Relaxed structures from a DFT study of a neutral Sn atom on Si's site in clean Si(001)-2×1, strained by +1.5% in its plane

They can include metastable forms and reference structures, such as a clean host or a free molecule. Learned potentials proposed many of the starting structures, and made any amorphous part.

A slab (H32Si223Sn), relaxed in r2SCAN+rVV10 with the first 64 atoms held:
256
Lattice="15.6054 0 0 0 15.6054 0 0 0 30" pbc="T T F"
H 1.144 1.951 6
H 2.758 1.951 6
H 5.045 1.951 6
H 6.659 1.951 6
H 8.946 1.951 6
H 10.56 1.951 6
H 12.848 1.951 6
H 14.462 1.951 6
H 1.144 5.852 6
H 2.758 5.852 6
H 5.045 5.852 6
H 6.659 5.852 6
H 8.946 5.852 6
H 10.56 5.852 6
H 12.848 5.852 6
H 14.462 5.852 6
H 1.144 9.753 6
H 2.758 9.753 6
H 5.045 9.753 6
H 6.659 9.753 6
H 8.946 9.753 6
H 10.56 9.753 6
H 12.848 9.753 6
H 14.462 9.753 6
H 1.144 13.655 6
H 2.758 13.655 6
H 5.045 13.655 6
H 6.659 13.655 6
H 8.946 13.655 6
H 10.56 13.655 6
H 12.848 13.655 6
H 14.462 13.655 6
Si 0 1.951 6.955
Si 3.901 1.951 6.955
Si 7.803 1.951 6.955
Si 11.704 1.951 6.955
Si 0 5.852 6.955
Si 3.901 5.852 6.955
Si 7.803 5.852 6.955
Si 11.704 5.852 6.955
Si 0 9.753 6.955
Si 3.901 9.753 6.955
Si 7.803 9.753 6.955
Si 11.704 9.753 6.955
Si 0 13.655 6.955
Si 3.901 13.655 6.955
Si 7.803 13.655 6.955
Si 11.704 13.655 6.955
Si 0 0 8.3
Si 3.901 0 8.3
Si 7.803 0 8.3
Si 11.704 0 8.3
Si 0 3.901 8.3
Si 3.901 3.901 8.3
Si 7.803 3.901 8.3
Si 11.704 3.901 8.3
Si 0 7.803 8.3
Si 3.901 7.803 8.3
Si 7.803 7.803 8.3
Si 11.704 7.803 8.3
Si 0 11.704 8.3
Si 3.901 11.704 8.3
Si 7.803 11.704 8.3
Si 11.704 11.704 8.3
Si 1.95 0 9.641
Si 5.851 0 9.649
Si 9.754 0 9.641
Si 13.655 0 9.649
Si 1.951 3.901 9.642
Si 5.843 3.888 9.637
Si 9.762 3.888 9.629
Si 13.655 3.902 9.65
Si 1.951 7.803 9.643
Si 5.854 7.803 9.65
Si 9.751 7.803 9.642
Si 1.951 11.704 9.642
Si 5.843 11.717 9.637
Si 9.762 11.717 9.629
Si 13.654 7.803 9.651
Si 13.655 11.704 9.65
Si 5.851 1.947 11
Si 9.754 1.947 10.986
Si 1.95 1.95 10.984
Si 13.655 1.95 10.998
Si 5.834 5.831 10.974
Si 9.771 5.831 10.96
Si 1.95 5.852 10.985
Si 13.654 5.852 11
Si 1.95 9.754 10.985
Si 5.834 9.774 10.974
Si 9.771 9.774 10.959
Si 13.654 9.753 11.001
Si 1.95 13.655 10.984
Si 5.851 13.658 11
Si 9.754 13.658 10.986
Si 13.655 13.655 10.998
Si 7.811 5.715 12.247
Si 7.811 9.89 12.247
Si 3.891 1.949 12.338
Si 7.811 1.93 12.34
Si 11.697 1.949 12.338
Si 0.009 1.951 12.338
Si 3.891 5.85 12.341
Si 0.008 5.852 12.34
Si 11.696 5.85 12.342
Si 0.008 9.753 12.34
Si 3.891 9.756 12.341
Si 11.696 9.756 12.342
Si 0.008 13.654 12.338
Si 3.891 13.657 12.338
Si 7.811 13.675 12.34
Si 11.697 13.657 12.338
Si 0.016 0 13.683
Si 3.892 0 13.686
Si 7.819 0 13.689
Si 11.697 0 13.686
Si 0.009 3.9 13.685
Si 3.881 3.899 13.685
Si 7.811 3.862 13.687
Si 11.691 3.899 13.685
Si 0.017 7.802 13.686
Si 3.851 7.803 13.689
Sn 7.825 7.802 13.696
Si 11.735 7.803 13.691
Si 0.009 11.704 13.685
Si 3.881 11.707 13.685
Si 7.811 11.743 13.687
Si 11.691 11.707 13.685
Si 5.856 0 15.006
Si 13.662 0 15.004
Si 5.842 3.901 15.004
Si 13.651 3.9 15.005
Si 13.681 7.803 15.009
Si 5.842 11.704 15.004
Si 13.651 11.705 15.005
Si 1.954 0 15.059
Si 9.76 0 15.061
Si 1.945 3.9 15.06
Si 9.754 3.902 15.059
Si 1.934 7.803 15.064
Si 5.716 7.803 15.105
Si 1.945 11.705 15.06
Si 9.755 11.704 15.059
Si 9.903 7.803 15.168
Si 13.656 1.95 16.339
Si 5.849 1.951 16.34
Si 13.658 5.849 16.343
Si 13.658 9.757 16.342
Si 5.849 13.654 16.34
Si 13.656 13.656 16.339
Si 1.949 1.95 16.418
Si 9.756 1.951 16.419
Si 1.948 5.849 16.422
Si 5.826 5.831 16.372
Si 1.948 9.757 16.422
Si 5.826 9.774 16.372
Si 1.949 13.656 16.418
Si 9.756 13.654 16.419
Si 9.781 5.83 16.454
Si 9.781 9.775 16.454
Si 3.94 1.948 17.726
Si 11.749 1.948 17.727
Si 7.761 1.953 17.721
Si 15.564 1.951 17.725
Si 15.564 5.848 17.729
Si 7.762 5.853 17.726
Si 7.762 9.753 17.726
Si 15.564 9.758 17.729
Si 3.94 13.656 17.726
Si 7.761 13.654 17.721
Si 11.749 13.656 17.727
Si 15.564 13.655 17.725
Si 3.926 5.835 17.751
Si 11.765 5.834 17.752
Si 3.926 9.77 17.751
Si 11.765 9.77 17.752
Si 3.931 0 19.074
Si 7.717 0 19.063
Si 11.739 0 19.074
Si 15.519 0 19.067
Si 3.975 3.888 19.085
Si 7.771 3.901 19.072
Si 11.803 3.887 19.086
Si 15.572 3.897 19.077
Si 3.93 7.802 19.077
Si 7.718 7.803 19.068
Si 11.742 7.802 19.078
Si 15.52 7.803 19.067
Si 3.975 11.717 19.085
Si 7.771 11.705 19.072
Si 11.803 11.717 19.086
Si 15.572 11.708 19.077
Si 1.912 0 20.29
Si 9.717 0 20.284
Si 1.978 3.892 20.301
Si 9.791 3.899 20.287
Si 1.911 7.803 20.291
Si 9.719 7.803 20.285
Si 1.979 11.713 20.301
Si 9.791 11.706 20.287
Si 5.823 0 20.535
Si 13.627 0 20.541
Si 5.882 3.899 20.538
Si 5.821 7.802 20.537
Si 13.629 7.802 20.542
Si 5.882 11.707 20.538
Si 13.693 3.893 20.553
Si 13.693 11.713 20.553
Si 1.944 1.944 21.614
Si 9.753 1.949 21.602
Si 1.947 5.851 21.605
Si 9.754 5.851 21.599
Si 1.947 9.754 21.605
Si 9.754 9.754 21.599
Si 1.944 13.661 21.613
Si 9.753 13.656 21.602
Si 5.853 1.949 21.931
Si 13.661 1.944 21.943
Si 5.852 5.851 21.928
Si 13.658 5.851 21.935
Si 5.852 9.754 21.928
Si 13.658 9.754 21.935
Si 5.853 13.657 21.93
Si 13.661 13.661 21.943
Si 7.925 1.845 23.143
Si 3.78 2.052 23.145
Si 11.581 2.052 23.143
Si 3.779 5.749 23.141
Si 11.581 5.75 23.141
Si 0.124 5.954 23.149
Si 7.926 5.954 23.139
Si 0.124 9.65 23.149
Si 7.926 9.65 23.139
Si 3.779 9.858 23.141
Si 11.581 9.857 23.141
Si 3.78 13.555 23.144
Si 11.581 13.555 23.143
Si 7.926 13.759 23.143
Si 0.124 1.839 23.162
Si 0.124 13.765 23.161
Si 2.902 0.001 23.879
Si 10.699 0.001 23.872
Si 1.002 3.898 23.875
Si 8.803 3.9 23.867
Si 2.901 7.804 23.869
Si 10.701 7.804 23.867
Si 1.002 11.706 23.875
Si 8.804 11.704 23.867
Si 0.681 -0.001 24.586
Si 8.475 -0.001 24.561
Si 3.227 3.902 24.555
Si 11.027 3.902 24.555
Si 0.679 7.802 24.562
Si 8.477 7.802 24.554
Si 3.228 11.705 24.555
Si 11.027 11.705 24.555
